Relaxed surfaces of Li2CuAs (P63/mmc)

Miller indices refer to the conventional cell with roughly a = 4.1 Å, c = 7.9 Å. A slab's termination, or an adsorbate's site, needn't be the most stable one. Unless it was free, the lattice is the bulk crystal's, which may come from another functional.

A (11-20) slab with N added as an adsorbate (8 As, 8 Cu, 16 Li and 1 N atoms), relaxed in RPBE with the first 16 atoms held:
33
Lattice="7.3401 0 0 0 8.0688 0 0 0 20.4967" pbc="T T F"
As 6.287 2.017 5.746
As 1.053 6.052 5.746
Li 1.221 0.584 5.824
Li 1.221 3.45 5.824
Li 6.119 4.618 5.824
Li 6.119 7.485 5.824
Cu 3.977 2.017 6.074
Cu 3.363 6.052 6.074
As 2.438 2.017 7.869
As 4.902 6.052 7.869
Li 4.953 0.678 7.995
Cu 7.32 2.017 7.954
Li 4.953 3.356 7.995
Li 2.387 4.713 7.995
Cu 0.02 6.052 7.954
Li 2.387 7.39 7.995
Li 1.036 0.539 9.713
Cu 3.608 1.744 10.09
As 6.112 2.005 10.051
Li 1.171 3.298 10.101
As 1.217 6.035 10.118
Cu 3.658 5.966 10.054
Li 5.779 7.442 10.05
Li 6.105 4.755 10.171
Cu 0.096 1.163 11.863
Cu 7.081 6.57 11.949
Li 2.638 7.823 11.956
N 3.63 1.524 12.061
Li 4.807 3.145 12.154
As 4.799 5.873 12.224
Li 2.373 4.935 12.297
As 2 2.305 12.525
Li 5.023 0.334 12.636

A (11-20) slab with N added as an adsorbate (8 As, 8 Cu, 16 Li and 1 N atoms), relaxed in RPBE with the first 16 atoms held:
33
Lattice="7.3401 0 0 0 8.0688 0 0 0 20.4967" pbc="T T F"
As 6.287 2.017 5.746
As 1.053 6.052 5.746
Li 1.221 0.584 5.824
Li 1.221 3.45 5.824
Li 6.119 4.618 5.824
Li 6.119 7.485 5.824
Cu 3.977 2.017 6.074
Cu 3.363 6.052 6.074
As 2.438 2.017 7.869
As 4.902 6.052 7.869
Li 4.953 0.678 7.995
Cu 7.32 2.017 7.954
Li 4.953 3.356 7.995
Li 2.387 4.713 7.995
Cu 0.02 6.052 7.954
Li 2.387 7.39 7.995
Li 6.99 7.911 9.638
Cu 3.672 2.027 9.98
As 6.128 2.222 10.128
Li 1.27 3.169 10.117
Li 6.076 4.92 10.072
As 1.223 5.878 10.075
Cu 3.74 6.108 10.051
Li 2.256 7.859 11.267
Li 5.011 0.524 11.75
Cu 6.981 6.572 11.813
Cu 0.168 1.33 11.86
Li 2.491 4.806 12.109
As 2.869 2.168 12.299
As 4.689 6.144 12.319
Li 5.154 3.524 12.367
N 1.63 0.789 12.872
Li 3.071 7.945 13.717

A (11-20) slab with N added as an adsorbate (8 As, 8 Cu, 16 Li and 1 N atoms), relaxed in RPBE with the first 16 atoms held:
33
Lattice="7.3401 0 0 0 8.0688 0 0 0 20.4967" pbc="T T F"
As 6.287 2.017 5.746
As 1.053 6.052 5.746
Li 1.221 0.584 5.824
Li 1.221 3.45 5.824
Li 6.119 4.618 5.824
Li 6.119 7.485 5.824
Cu 3.977 2.017 6.074
Cu 3.363 6.052 6.074
As 2.438 2.017 7.869
As 4.902 6.052 7.869
Li 4.953 0.678 7.995
Cu 7.32 2.017 7.954
Li 4.953 3.356 7.995
Li 2.387 4.713 7.995
Cu 0.02 6.052 7.954
Li 2.387 7.39 7.995
Li 0.906 3.552 9.843
Cu 3.722 6.061 10.032
As 6.094 1.83 10.065
Cu 3.562 2.106 10.07
As 1.28 6.238 10.083
Li 6.124 7.191 10.078
Li 1.188 0.853 10.158
Li 5.271 4.047 10.829
Li 2.43 4.583 11.845
Cu 7.276 5.48 11.839
Li 4.788 0.718 12.026
Cu 7.327 2.962 12.101
As 2.394 2.069 12.227
As 4.689 6.016 12.316
Li 2.172 7.505 12.305
N 6.004 4.427 12.719
Li 4.431 3.599 13.427

A (11-20) slab with N added as an adsorbate (8 As, 8 Cu, 16 Li and 1 N atoms), relaxed in RPBE with the first 16 atoms held:
33
Lattice="7.3401 0 0 0 8.0688 0 0 0 20.4967" pbc="T T F"
As 6.287 2.017 5.746
As 1.053 6.052 5.746
Li 1.221 0.584 5.824
Li 1.221 3.45 5.824
Li 6.119 4.618 5.824
Li 6.119 7.485 5.824
Cu 3.977 2.017 6.074
Cu 3.363 6.052 6.074
As 2.438 2.017 7.869
As 4.902 6.052 7.869
Li 4.953 0.678 7.995
Cu 7.32 2.017 7.954
Li 4.953 3.356 7.995
Li 2.387 4.713 7.995
Cu 0.02 6.052 7.954
Li 2.387 7.39 7.995
As 6.032 1.923 9.945
Cu 3.567 2.123 10.034
Li 6.059 7.27 9.961
Li 1.195 0.726 10.102
As 1.308 6.124 10.113
Cu 3.751 6.124 10.057
Li 0.944 3.476 10.16
Li 5.805 4.391 10.575
N 6.541 2.698 11.63
Cu 7.168 6.219 11.918
Li 2.738 4.659 12.062
Li 2.757 7.695 12.185
Li 5.447 0.884 12.288
Cu 0.861 2.218 12.309
As 4.86 6.238 12.271
As 3.124 2.141 12.425
Li 5.319 3.642 12.892

A (11-20) slab (8 As, 8 Cu and 16 Li atoms), relaxed in RPBE with the first 16 atoms held:
32
Lattice="7.3401 0 0 0 8.0688 0 0 0 20.4967" pbc="T T F"
As 6.287 2.017 5.746
As 1.053 6.052 5.746
Li 1.221 0.584 5.824
Li 1.221 3.45 5.824
Li 6.119 4.618 5.824
Li 6.119 7.485 5.824
Cu 3.977 2.017 6.074
Cu 3.363 6.052 6.074
As 2.438 2.017 7.869
As 4.902 6.052 7.869
Li 4.953 0.678 7.995
Cu 7.32 2.017 7.954
Li 4.953 3.356 7.995
Li 2.387 4.713 7.995
Cu 0.02 6.052 7.954
Li 2.387 7.39 7.995
Li 1.288 0.67 9.995
Cu 3.65 2.004 10.043
Li 1.286 3.348 10.011
Li 6.053 4.715 10.013
Cu 3.688 6.057 10.043
Li 6.049 7.393 9.993
As 6.11 2.016 10.129
As 1.228 6.046 10.13
Cu 0.312 1.983 11.923
Cu 7.025 6.088 11.924
Li 4.891 0.576 12.169
Li 4.89 3.447 12.176
Li 2.449 4.614 12.173
Li 2.447 7.486 12.175
As 2.621 2.013 12.255
As 4.716 6.048 12.256
